Relaxed structures from a DFT study of Sb substituting for Si at the coincidence interface of C54 TiSi2(001) with Si-terminated 3C-SiC(111)

They can include metastable forms and reference structures, such as a clean host or a free molecule. Learned potentials proposed many of the starting structures, and made any amorphous part.

A periodic cell (C28SbSi69Ti21), relaxed in r2SCAN with the first 23 atoms held:
119
Lattice="7.1153 4.1324 0 -7.1577 4.1324 0 -0.29 -1.2874 25.1803" pbc="T T T"
Si -1.06 2.913 21.237
Si 0.956 5.28 21.221
Si -0.024 -0.039 21.256
Si 2.013 2.316 21.264
Si -4.133 3.515 21.3
Si 4.022 4.667 21.301
Si -2.12 5.855 21.264
C 3.356 1.147 21.791
C 0.277 1.771 21.862
C -2.76 2.281 21.937
C -5.852 2.922 21.937
C 5.426 3.492 21.93
C 2.333 4.121 21.936
C -0.731 4.649 21.858
Ti -1.344 1.059 23.666
Si -1.376 4.418 23.725
Si 1.046 -0.406 23.824
Si 0.933 2.021 23.757
Si 5.71 2.688 23.832
Si -3.173 2.805 23.844
Si 2.775 3.618 23.831
Ti 0.907 5.341 23.764
Ti 3.352 1.139 23.972
Ti 0.051 4.493 0.609
Si -2.333 3.001 0.729
Ti -4.616 4.469 0.731
Ti 4.733 4.513 0.722
Si 2.468 5.964 0.747
Si 0.109 1.756 0.762
Si -0.002 7.234 0.784
Si 2.381 3.075 0.879
Si -2.281 5.922 0.881
Si -0.007 3.113 2.835
Si 0.063 5.873 2.849
Ti 0.056 0.362 2.895
Si -2.281 1.741 2.891
Si 2.443 1.726 2.902
Si -4.771 3.11 2.892
Si 4.772 3.14 2.899
Ti -2.347 4.463 2.885
Ti 2.398 4.527 2.901
Si -1.167 1.038 4.988
Ti -3.526 2.45 5.004
Ti 1.217 2.44 4.989
Si -5.884 3.802 5.016
Si 3.614 3.821 5.01
Si -1.115 3.855 4.992
Si -3.572 5.179 5.018
Si 1.169 5.177 5.033
Ti -1.171 6.556 4.991
Si 1.224 1.01 7.088
Ti -1.18 2.447 7.067
Si 1.206 3.81 7.13
Si 5.989 3.846 7.083
Si -1.252 5.18 7.142
Si 3.522 5.191 7.091
Ti 3.596 2.448 7.156
Si -3.55 3.842 7.156
Ti 1.139 6.564 7.206
Si 0.037 1.626 9.06
Si -2.408 3.043 9.203
Ti 4.704 4.47 9.161
Si 2.317 3.071 9.3
Ti 0.009 4.512 9.256
Si 2.44 5.848 9.271
Si -2.358 5.935 9.342
Ti -4.766 4.478 9.369
Si -0.188 7.333 9.369
Si -2.497 1.59 11.302
Si 0.669 0.169 11.394
Si 3.054 1.983 11.383
Sb 0.039 2.92 11.434
Ti -2.292 4.394 11.356
Si -4.45 2.964 11.502
Si 0.199 5.775 11.518
Ti 2.395 4.436 11.556
Ti 5.371 3.249 11.711
Si 0.081 -0.049 13.739
Si 2.086 2.277 13.701
Si 4.096 4.719 13.684
Si -2.077 5.74 13.73
Si -1.029 2.941 13.836
Si -4.091 3.485 13.781
Si 0.953 5.303 13.792
C 5.443 3.464 14.244
C 2.372 4.094 14.279
C 0.353 1.726 14.361
C -2.715 2.314 14.402
C -5.783 2.901 14.44
C -3.77 5.245 14.432
C -0.688 4.673 14.468
Si 5.419 3.483 16.202
Si 2.357 4.086 16.221
Si 0.341 1.717 16.26
Si -2.734 2.306 16.279
Si -5.798 2.904 16.296
Si -0.711 4.676 16.314
Si -3.775 5.258 16.289
C 3.721 2.914 16.845
C 1.689 0.54 16.905
C -1.369 1.115 16.851
C -4.434 1.708 16.878
C 0.664 3.491 16.869
C -2.415 4.078 16.904
C -0.389 6.455 16.883
Si 1.685 0.547 18.783
Si -1.383 1.123 18.751
Si -4.434 1.715 18.767
Si 3.71 2.911 18.753
Si 0.646 3.487 18.753
Si -2.429 4.084 18.779
Si -0.402 6.462 18.761
C -0.019 -0.038 19.38
C 2.004 2.334 19.369
C -1.068 2.896 19.356
C -4.123 3.473 19.397
C 4.042 4.668 19.398
C 0.97 5.269 19.363
C -2.084 5.867 19.37

A periodic cell (C28SbSi69Ti21), relaxed in r2SCAN with the first 23 atoms held:
119
Lattice="7.1153 4.1324 0 -7.1577 4.1324 0 -0.29 -1.2874 25.1803" pbc="T T T"
Si -1.06 2.913 21.237
Si 0.956 5.28 21.221
Si -0.024 -0.039 21.256
Si 2.013 2.316 21.264
Si -4.133 3.515 21.3
Si 4.022 4.667 21.301
Si -2.12 5.855 21.264
C 3.356 1.147 21.791
C 0.277 1.771 21.862
C -2.76 2.281 21.937
C -5.852 2.922 21.937
C 5.426 3.492 21.93
C 2.333 4.121 21.936
C -0.731 4.649 21.858
Ti -1.344 1.059 23.666
Si -1.376 4.418 23.725
Si 1.046 -0.406 23.824
Si 0.933 2.021 23.757
Si 5.71 2.688 23.832
Si -3.173 2.805 23.844
Si 2.775 3.618 23.831
Ti 0.907 5.341 23.764
Ti 3.352 1.139 23.972
Ti 0.076 4.502 0.611
Si -2.309 3.009 0.734
Ti -4.595 4.473 0.731
Ti 4.756 4.517 0.73
Si 2.492 5.971 0.746
Si 0.131 1.76 0.762
Si 0.019 7.239 0.788
Si 2.404 3.078 0.883
Si -2.259 5.926 0.881
Si 0.066 3.117 2.839
Si 0.134 5.875 2.848
Ti 0.127 0.367 2.896
Si -2.211 1.747 2.895
Si 2.517 1.727 2.903
Si -4.692 3.111 2.898
Si 4.848 3.139 2.907
Ti -2.274 4.468 2.89
Ti 2.475 4.528 2.903
Si -1.086 1.041 4.991
Ti -3.441 2.449 5.021
Ti 1.303 2.438 4.994
Si -5.794 3.811 5.004
Si 3.699 3.819 5.023
Si -1.026 3.861 4.995
Si -3.483 5.186 5.026
Si 1.253 5.179 5.021
Ti -1.081 6.564 5
Si 1.332 0.992 7.104
Ti -1.067 2.447 7.075
Si 1.364 3.834 7.109
Si 6.123 3.857 7.102
Si -1.135 5.183 7.146
Si 3.676 5.177 7.127
Ti 3.713 2.449 7.177
Si -3.414 3.851 7.159
Ti 1.302 6.566 7.17
Si 0.296 1.967 9.03
Si -2.237 3.058 9.234
Ti 4.907 4.504 9.224
Si 2.491 3.136 9.343
Ti 0.162 4.519 9.25
Si 2.57 5.861 9.275
Si -0.097 7.097 9.25
Ti -4.599 4.518 9.354
Si -2.252 5.949 9.396
Sb 0.494 0.585 11.214
Si -2.433 1.652 11.387
Si 3.117 2.04 11.439
Si 0.078 3.273 11.434
Ti -2.238 4.378 11.381
Si -4.377 2.959 11.488
Si 0.08 5.71 11.487
Ti 2.393 4.488 11.567
Ti 5.343 3.319 11.83
Si 2.032 2.299 13.675
Si -1.08 2.957 13.697
Si 4.04 4.74 13.717
Si -0.029 -0.061 13.835
Si -4.148 3.49 13.78
Si 0.902 5.304 13.772
Si -2.144 5.738 13.755
C 0.292 1.739 14.317
C 5.358 3.459 14.29
C 2.317 4.107 14.286
C -2.758 2.336 14.402
C -5.843 2.908 14.427
C -0.736 4.672 14.447
C -3.835 5.252 14.436
Si 0.295 1.733 16.238
Si 5.37 3.486 16.225
Si 2.317 4.096 16.223
Si -2.768 2.322 16.27
Si -5.839 2.91 16.293
Si -0.75 4.676 16.296
Si -3.818 5.265 16.289
C -1.405 1.125 16.848
C 1.645 0.55 16.895
C -4.468 1.719 16.874
C 3.677 2.92 16.856
C 0.626 3.498 16.864
C -2.451 4.089 16.902
C -0.426 6.456 16.881
Si -1.404 1.13 18.749
Si 0.623 3.491 18.75
Si 1.659 0.553 18.777
Si -4.456 1.722 18.764
Si 3.685 2.915 18.758
Si -2.45 4.09 18.776
Si -0.423 6.463 18.76
C -0.038 -0.035 19.378
C 1.982 2.337 19.37
C -1.087 2.9 19.357
C -4.143 3.479 19.394
C 4.023 4.673 19.397
C 0.952 5.271 19.363
C -2.103 5.871 19.372

A periodic cell (C28SbSi69Ti21), relaxed in r2SCAN with the first 23 atoms held:
119
Lattice="7.1153 4.1324 0 -7.1577 4.1324 0 -0.29 -1.2874 25.1803" pbc="T T T"
Si -1.06 2.913 21.237
Si 0.956 5.28 21.221
Si -0.024 -0.039 21.256
Si 2.013 2.316 21.264
Si -4.133 3.515 21.3
Si 4.022 4.667 21.301
Si -2.12 5.855 21.264
C 3.356 1.147 21.791
C 0.277 1.771 21.862
C -2.76 2.281 21.937
C -5.852 2.922 21.937
C 5.426 3.492 21.93
C 2.333 4.121 21.936
C -0.731 4.649 21.858
Ti -1.344 1.059 23.666
Si -1.376 4.418 23.725
Si 1.046 -0.406 23.824
Si 0.933 2.021 23.757
Si 5.71 2.688 23.832
Si -3.173 2.805 23.844
Si 2.775 3.618 23.831
Ti 0.907 5.341 23.764
Ti 3.352 1.139 23.972
Ti 0.083 4.522 0.606
Si -2.302 3.026 0.731
Ti -4.588 4.492 0.725
Ti 4.761 4.536 0.723
Si 2.497 5.99 0.739
Si 0.134 1.78 0.755
Si 0.027 7.261 0.784
Si 2.408 3.097 0.876
Si -2.254 5.946 0.875
Si 0.06 3.145 2.83
Si 0.123 5.902 2.839
Ti 0.12 0.396 2.887
Si -2.212 1.77 2.888
Si 2.513 1.753 2.89
Si -4.701 3.14 2.889
Si 4.842 3.166 2.898
Ti -2.279 4.493 2.88
Ti 2.468 4.555 2.891
Si -1.084 1.083 4.989
Ti -3.44 2.497 5.002
Ti 1.303 2.484 4.976
Si -5.793 3.87 4.995
Si -1.032 3.904 4.981
Si 3.693 3.87 5.005
Si -3.481 5.229 5.006
Si 1.265 5.238 5.001
Ti -1.081 6.614 4.993
Si 1.306 1.073 7.099
Ti -1.065 2.5 7.065
Ti 3.718 2.494 7.131
Si -3.424 3.907 7.137
Si 1.329 3.89 7.066
Si 6.121 3.9 7.109
Si -1.131 5.232 7.128
Si 3.677 5.235 7.104
Ti 1.286 6.636 7.143
Si 0.244 1.982 9.09
Si -2.22 3.144 9.217
Si 2.479 3.273 9.168
Ti 0.181 4.605 9.218
Ti 4.91 4.575 9.21
Si 2.583 5.993 9.207
Ti -4.658 4.565 9.323
Si -2.185 6 9.331
Si -0.035 7.245 9.32
Si 0.32 0.642 11.034
Ti 2.436 4.654 11.347
Si -2.372 1.74 11.383
Si 0.126 3.259 11.351
Ti -2.171 4.411 11.368
Sb 2.919 2.038 11.527
Si -4.375 3.042 11.467
Si 0.13 5.764 11.497
Ti 5.403 3.379 11.805
Si -0.006 -0.084 13.714
Si -1.087 2.925 13.679
Si 4.022 4.707 13.707
Si -4.136 3.468 13.79
Si 0.927 5.262 13.769
Si -2.12 5.714 13.764
Si 2.021 2.248 13.881
C 0.277 1.698 14.326
C 5.373 3.444 14.266
C 2.321 4.069 14.342
C -2.758 2.303 14.406
C -5.837 2.884 14.409
C -0.721 4.638 14.442
C -3.804 5.211 14.495
Si 0.285 1.703 16.248
Si 5.379 3.469 16.21
Si -2.765 2.3 16.273
Si -5.837 2.893 16.278
Si 2.324 4.079 16.257
Si -0.741 4.651 16.296
Si -3.797 5.236 16.329
C 1.647 0.529 16.9
C -1.407 1.102 16.855
C -4.466 1.707 16.884
C 3.691 2.901 16.871
C 0.627 3.473 16.874
C -2.435 4.061 16.92
C -0.422 6.438 16.872
Si 1.659 0.54 18.78
Si -1.404 1.116 18.753
Si -4.454 1.715 18.768
Si 3.693 2.904 18.765
Si 0.624 3.477 18.755
Si -2.442 4.074 18.786
Si -0.42 6.451 18.754
C -0.037 -0.047 19.38
C 1.986 2.326 19.373
C -1.084 2.886 19.365
C -4.14 3.471 19.399
C 4.024 4.665 19.402
C 0.954 5.261 19.364
C -2.097 5.859 19.375

A periodic cell (C28SbSi69Ti21), relaxed in r2SCAN with the first 23 atoms held:
119
Lattice="7.1153 4.1324 0 -7.1577 4.1324 0 -0.29 -1.2874 25.1803" pbc="T T T"
Si -1.06 2.913 21.237
Si 0.956 5.28 21.221
Si -0.024 -0.039 21.256
Si 2.013 2.316 21.264
Si -4.133 3.515 21.3
Si 4.022 4.667 21.301
Si -2.12 5.855 21.264
C 3.356 1.147 21.791
C 0.277 1.771 21.862
C -2.76 2.281 21.937
C -5.852 2.922 21.937
C 5.426 3.492 21.93
C 2.333 4.121 21.936
C -0.731 4.649 21.858
Ti -1.344 1.059 23.666
Si -1.376 4.418 23.725
Si 1.046 -0.406 23.824
Si 0.933 2.021 23.757
Si 5.71 2.688 23.832
Si -3.173 2.805 23.844
Si 2.775 3.618 23.831
Ti 0.907 5.341 23.764
Ti 3.352 1.139 23.972
Ti 0.073 4.503 0.611
Si -2.312 3.009 0.733
Ti -4.598 4.475 0.731
Ti 4.753 4.519 0.728
Si 2.489 5.972 0.745
Si 0.128 1.762 0.762
Si 0.016 7.241 0.788
Si 2.401 3.08 0.883
Si -2.262 5.927 0.88
Si 0.051 3.12 2.839
Si 0.119 5.878 2.85
Ti 0.113 0.369 2.898
Si -2.221 1.747 2.894
Si 2.502 1.73 2.902
Si -4.711 3.115 2.897
Si 4.836 3.142 2.903
Ti -2.29 4.471 2.89
Ti 2.458 4.532 2.903
Si -1.101 1.038 4.996
Ti 1.285 2.444 4.992
Ti -3.454 2.457 5.01
Si -5.807 3.816 5.012
Si 3.68 3.813 5.011
Si -1.044 3.869 4.993
Si -3.498 5.189 5.024
Si 1.241 5.192 5.03
Ti -1.097 6.571 5.001
Si 1.283 1.021 7.101
Ti -1.092 2.459 7.066
Si 1.331 3.835 7.112
Si 6.104 3.843 7.121
Si -1.158 5.188 7.146
Si 3.683 5.169 7.082
Ti 3.685 2.449 7.167
Si -3.452 3.854 7.152
Ti 1.263 6.577 7.195
Si 0.207 1.917 9.072
Si -2.266 3.081 9.211
Ti 0.147 4.527 9.248
Ti 4.893 4.517 9.213
Si 2.58 5.744 9.186
Si 2.439 3.099 9.332
Ti -4.682 4.551 9.32
Si -2.242 5.961 9.361
Si -0.06 7.196 9.377
Si 0.257 0.676 11.068
Si -2.308 1.656 11.374
Si 3.135 2.01 11.404
Si 0.112 3.147 11.382
Ti -2.162 4.389 11.359
Sb -4.539 3.049 11.537
Si 0.093 5.648 11.521
Ti 2.414 4.415 11.586
Ti 5.41 3.308 11.785
Si 0 -0.063 13.703
Si 2.034 2.301 13.655
Si -1.069 2.961 13.684
Si 4.063 4.73 13.71
Si -2.126 5.729 13.735
Si 0.912 5.295 13.797
Si -4.135 3.501 13.945
C 0.305 1.728 14.284
C 5.384 3.458 14.268
C 2.333 4.101 14.278
C -2.74 2.327 14.417
C -5.846 2.904 14.448
C -3.82 5.272 14.45
C -0.727 4.666 14.455
Si 0.306 1.723 16.215
Si 5.388 3.483 16.207
Si 2.329 4.091 16.22
Si -2.752 2.311 16.285
Si -5.844 2.906 16.306
Si -0.742 4.67 16.3
Si -3.808 5.276 16.305
C -1.389 1.118 16.844
C 1.652 0.549 16.895
C -4.462 1.715 16.875
C 3.692 2.924 16.857
C 0.636 3.49 16.855
C -2.444 4.085 16.905
C -0.425 6.451 16.887
Si -1.395 1.126 18.747
Si 0.628 3.486 18.745
Si 1.663 0.552 18.777
Si -4.452 1.719 18.765
Si 3.693 2.917 18.759
Si -2.446 4.088 18.779
Si -0.421 6.46 18.763
C -0.033 -0.038 19.379
C 1.988 2.336 19.369
C -1.082 2.897 19.355
C -4.14 3.477 19.393
C 4.029 4.673 19.397
C 0.956 5.268 19.361
C -2.1 5.869 19.374

A periodic cell (C28SbSi69Ti21), relaxed in r2SCAN with the first 23 atoms held:
119
Lattice="7.1153 4.1324 0 -7.1577 4.1324 0 -0.29 -1.2874 25.1803" pbc="T T T"
Si -1.06 2.913 21.237
Si 0.956 5.28 21.221
Si -0.024 -0.039 21.256
Si 2.013 2.316 21.264
Si -4.133 3.515 21.3
Si 4.022 4.667 21.301
Si -2.12 5.855 21.264
C 3.356 1.147 21.791
C 0.277 1.771 21.862
C -2.76 2.281 21.937
C -5.852 2.922 21.937
C 5.426 3.492 21.93
C 2.333 4.121 21.936
C -0.731 4.649 21.858
Ti -1.344 1.059 23.666
Si -1.376 4.418 23.725
Si 1.046 -0.406 23.824
Si 0.933 2.021 23.757
Si 5.71 2.688 23.832
Si -3.173 2.805 23.844
Si 2.775 3.618 23.831
Ti 0.907 5.341 23.764
Ti 3.352 1.139 23.972
Ti 0.059 4.494 0.612
Si -2.325 3.004 0.732
Ti -4.61 4.468 0.734
Ti 4.741 4.512 0.729
Si 2.476 5.966 0.749
Si 0.117 1.757 0.767
Si 0.004 7.235 0.788
Si 2.388 3.072 0.883
Si -2.274 5.919 0.884
Si 0.019 3.114 2.844
Ti 0.081 0.362 2.9
Si -2.264 1.742 2.896
Si 2.469 1.724 2.907
Si -4.747 3.108 2.901
Si 4.801 3.136 2.907
Ti -2.321 4.462 2.897
Ti 2.424 4.524 2.904
Si 0.088 5.872 2.852
Si -1.14 1.056 4.984
Ti -3.504 2.447 5.018
Ti 1.246 2.431 5.002
Si -5.848 3.813 5.026
Si -1.089 3.844 5.011
Si 3.64 3.812 5.014
Si -3.544 5.175 5.031
Si 1.194 5.167 5.027
Ti -1.139 6.547 5.003
Si 5.983 3.87 7.045
Si 1.223 1.014 7.135
Ti -1.131 2.431 7.101
Si 1.255 3.81 7.134
Si 3.565 5.179 7.097
Ti 3.635 2.443 7.169
Si -3.506 3.846 7.175
Si -1.206 5.159 7.157
Ti 1.2 6.553 7.185
Si 0.158 1.841 9.179
Si -2.346 3.027 9.232
Ti 4.741 4.479 9.183
Si 2.377 3.105 9.324
Ti 0.06 4.437 9.295
Si 2.529 5.831 9.276
Ti -4.694 4.508 9.412
Si -2.399 5.864 9.352
Sb -0.052 7.322 9.512
Si -2.378 1.618 11.349
Si 3.11 2.013 11.395
Si 0.052 3.06 11.438
Ti -2.215 4.352 11.385
Si -4.371 2.948 11.492
Si 0.964 0.751 11.554
Ti 2.409 4.463 11.558
Si 0.1 5.576 11.594
Ti 5.369 3.264 11.785
Si 0.069 -0.034 13.717
Si 2.037 2.263 13.684
Si -1.03 2.95 13.731
Si 4.081 4.727 13.695
Si -4.106 3.485 13.776
Si 0.946 5.304 13.811
Si -2.099 5.738 13.757
C 5.427 3.462 14.243
C 2.354 4.088 14.269
C 0.317 1.739 14.362
C -2.719 2.324 14.39
C -5.798 2.91 14.43
C -3.797 5.249 14.428
C -0.704 4.668 14.463
Si 5.41 3.486 16.2
Si 2.345 4.087 16.217
Si 0.317 1.728 16.254
Si -2.742 2.313 16.265
Si -5.811 2.911 16.29
Si -0.725 4.673 16.308
Si -3.792 5.262 16.285
C 3.71 2.917 16.842
C 1.671 0.548 16.899
C -1.383 1.119 16.851
C -4.444 1.713 16.869
C 0.652 3.496 16.87
C -2.429 4.082 16.901
C -0.4 6.457 16.879
Si -1.392 1.126 18.749
Si 1.675 0.551 18.779
Si -4.441 1.718 18.761
Si 3.703 2.914 18.751
Si 0.639 3.49 18.752
Si -2.437 4.086 18.775
Si -0.409 6.464 18.758
C -0.026 -0.036 19.379
C 1.997 2.336 19.369
C -1.075 2.898 19.356
C -4.13 3.476 19.395
C 4.034 4.67 19.397
C 0.965 5.271 19.363
C -2.09 5.869 19.37

A periodic cell (C28SbSi69Ti21), relaxed in r2SCAN with the first 23 atoms held:
119
Lattice="7.1153 4.1324 0 -7.1577 4.1324 0 -0.29 -1.2874 25.1803" pbc="T T T"
Si -1.06 2.913 21.237
Si 0.956 5.28 21.221
Si -0.024 -0.039 21.256
Si 2.013 2.316 21.264
Si -4.133 3.515 21.3
Si 4.022 4.667 21.301
Si -2.12 5.855 21.264
C 3.356 1.147 21.791
C 0.277 1.771 21.862
C -2.76 2.281 21.937
C -5.852 2.922 21.937
C 5.426 3.492 21.93
C 2.333 4.121 21.936
C -0.731 4.649 21.858
Ti -1.344 1.059 23.666
Si -1.376 4.418 23.725
Si 1.046 -0.406 23.824
Si 0.933 2.021 23.757
Si 5.71 2.688 23.832
Si -3.173 2.805 23.844
Si 2.775 3.618 23.831
Ti 0.907 5.341 23.764
Ti 3.352 1.139 23.972
Ti 0.069 4.498 0.615
Si -2.316 3.004 0.735
Ti -4.602 4.47 0.734
Ti 4.751 4.515 0.731
Si 2.486 5.969 0.749
Si 0.126 1.753 0.764
Si 0.014 7.238 0.791
Si 2.399 3.073 0.885
Si -2.265 5.925 0.881
Si 0.056 3.109 2.837
Ti 0.107 0.363 2.907
Si -2.228 1.743 2.903
Si 2.498 1.723 2.907
Si -4.717 3.107 2.906
Si 4.826 3.135 2.907
Ti -2.295 4.463 2.889
Ti 2.453 4.526 2.905
Si 0.114 5.874 2.856
Si -1.111 1.031 5.011
Ti -3.466 2.447 5.03
Ti 1.284 2.432 5.003
Si -5.812 3.812 5.029
Si -1.056 3.82 4.973
Si 3.678 3.825 5.016
Si -3.506 5.173 5.028
Si 1.236 5.18 5.032
Ti -1.105 6.564 5.005
Si 1.278 1.01 7.136
Ti -1.098 2.442 7.096
Ti 3.654 2.454 7.142
Si 1.334 3.822 7.116
Si 6.105 3.847 7.131
Si -1.086 5.116 7.056
Si 3.639 5.173 7.131
Si -3.462 3.844 7.184
Ti 1.258 6.563 7.202
Si 0.182 1.872 9.128
Ti 4.886 4.541 9.235
Si -2.291 2.995 9.276
Ti 0.154 4.507 9.25
Si 2.548 5.844 9.294
Si 2.361 3.123 9.36
Ti -4.713 4.493 9.414
Sb -2.246 5.95 9.413
Si 0.086 7.28 9.41
Si 0.391 0.635 11.184
Si -2.432 1.638 11.414
Si 0.067 3.15 11.391
Si 2.926 1.961 11.496
Si -4.43 2.945 11.5
Ti -2.258 4.308 11.467
Si 0.098 5.694 11.511
Ti 2.374 4.467 11.592
Ti 5.37 3.345 11.84
Si 0.011 -0.042 13.717
Si 2.035 2.286 13.711
Si -1.067 2.96 13.704
Si 4.055 4.737 13.721
Si -4.127 3.488 13.79
Si 0.913 5.311 13.785
Si -2.129 5.737 13.757
C 0.302 1.738 14.312
C 5.39 3.465 14.265
C 2.328 4.105 14.28
C -2.744 2.331 14.41
C -5.832 2.92 14.413
C -0.72 4.673 14.455
C -3.817 5.25 14.452
Si 0.303 1.728 16.232
Si 5.389 3.489 16.207
Si 2.327 4.096 16.222
Si -2.757 2.32 16.275
Si -5.832 2.916 16.281
Si -0.738 4.676 16.301
Si -3.805 5.265 16.299
C -1.394 1.124 16.847
C 1.654 0.551 16.895
C -4.462 1.721 16.87
C 3.692 2.923 16.851
C 0.637 3.495 16.863
C -2.439 4.087 16.907
C -0.416 6.459 16.878
Si -1.397 1.128 18.747
Si 0.629 3.489 18.748
Si 1.664 0.553 18.776
Si -4.452 1.722 18.761
Si 3.694 2.917 18.755
Si -2.443 4.089 18.779
Si -0.417 6.464 18.757
C -0.033 -0.035 19.379
C 1.989 2.337 19.369
C -1.081 2.899 19.357
C -4.138 3.479 19.394
C 4.028 4.674 19.396
C 0.957 5.271 19.362
C -2.097 5.871 19.371

A periodic cell (C28SbSi69Ti21), relaxed in r2SCAN with the first 23 atoms held:
119
Lattice="7.1153 4.1324 0 -7.1577 4.1324 0 -0.29 -1.2874 25.1803" pbc="T T T"
Si -1.06 2.913 21.237
Si 0.956 5.28 21.221
Si -0.024 -0.039 21.256
Si 2.013 2.316 21.264
Si -4.133 3.515 21.3
Si 4.022 4.667 21.301
Si -2.12 5.855 21.264
C 3.356 1.147 21.791
C 0.277 1.771 21.862
C -2.76 2.281 21.937
C -5.852 2.922 21.937
C 5.426 3.492 21.93
C 2.333 4.121 21.936
C -0.731 4.649 21.858
Ti -1.344 1.059 23.666
Si -1.376 4.418 23.725
Si 1.046 -0.406 23.824
Si 0.933 2.021 23.757
Si 5.71 2.688 23.832
Si -3.173 2.805 23.844
Si 2.775 3.618 23.831
Ti 0.907 5.341 23.764
Ti 3.352 1.139 23.972
Ti 0.049 4.49 0.612
Si -2.333 2.999 0.731
Ti -4.618 4.467 0.736
Ti 4.733 4.51 0.725
Si 2.466 5.959 0.749
Si 0.108 1.754 0.765
Si -0.004 7.231 0.786
Si 2.381 3.073 0.882
Si -2.282 5.92 0.884
Si -0.006 3.11 2.841
Ti 0.055 0.358 2.897
Si -2.279 1.736 2.897
Si 2.438 1.725 2.908
Si -4.769 3.103 2.896
Si 4.772 3.136 2.905
Ti -2.347 4.461 2.889
Ti 2.398 4.523 2.908
Si 0.064 5.87 2.853
Si -1.168 1.028 4.996
Ti -3.523 2.442 5.011
Ti 1.212 2.432 5.003
Si -5.883 3.786 5.013
Si 3.611 3.812 5.02
Si -1.118 3.852 4.999
Si -3.574 5.18 5.02
Si 1.165 5.169 5.042
Ti -1.171 6.551 5
Si 1.229 0.969 7.078
Ti -1.202 2.453 7.069
Si 1.219 3.82 7.141
Si 6.002 3.835 7.101
Si -3.551 3.851 7.146
Si 3.524 5.179 7.104
Ti 3.591 2.441 7.168
Si -1.253 5.176 7.159
Ti 1.148 6.556 7.212
Si -2.497 3.081 9.213
Ti 4.711 4.466 9.182
Si 2.41 3.135 9.333
Ti 0.019 4.523 9.292
Si 2.445 5.826 9.303
Sb 0.002 1.727 9.35
Ti -4.755 4.443 9.393
Si -2.375 5.921 9.368
Si -0.198 7.185 9.395
Si -2.392 1.608 11.339
Si 0.709 0.017 11.441
Si 2.996 1.952 11.397
Ti -2.282 4.383 11.389
Si -4.416 2.906 11.524
Si 0.02 3.249 11.546
Ti 2.383 4.411 11.6
Si 0.138 5.697 11.551
Ti 5.346 3.254 11.738
Si 2.064 2.285 13.68
Si -0.999 2.945 13.745
Si 4.098 4.728 13.685
Si -2.085 5.744 13.746
Si 0.081 -0.047 13.757
Si -4.085 3.486 13.789
Si 0.951 5.304 13.809
C 5.443 3.467 14.247
C 0.352 1.728 14.344
C 2.37 4.096 14.274
C -2.695 2.325 14.387
C -5.781 2.902 14.446
C -3.782 5.254 14.43
C -0.693 4.668 14.466
Si 0.338 1.722 16.249
Si 5.419 3.485 16.205
Si 2.357 4.088 16.218
Si -2.726 2.312 16.265
Si -5.797 2.904 16.301
Si -0.715 4.673 16.309
Si -3.78 5.261 16.286
C -1.367 1.118 16.848
C 3.721 2.916 16.844
C 1.686 0.544 16.903
C -4.428 1.71 16.873
C 0.664 3.493 16.866
C -2.418 4.081 16.901
C -0.39 6.455 16.883
Si -1.383 1.125 18.749
Si 1.683 0.549 18.781
Si -4.432 1.716 18.763
Si 3.71 2.913 18.752
Si 0.645 3.488 18.751
Si -2.431 4.085 18.776
Si -0.403 6.462 18.761
C -0.019 -0.037 19.38
C 2.003 2.335 19.37
C -1.069 2.897 19.356
C -4.124 3.474 19.396
C 4.042 4.669 19.398
C 0.971 5.269 19.362
C -2.085 5.867 19.371
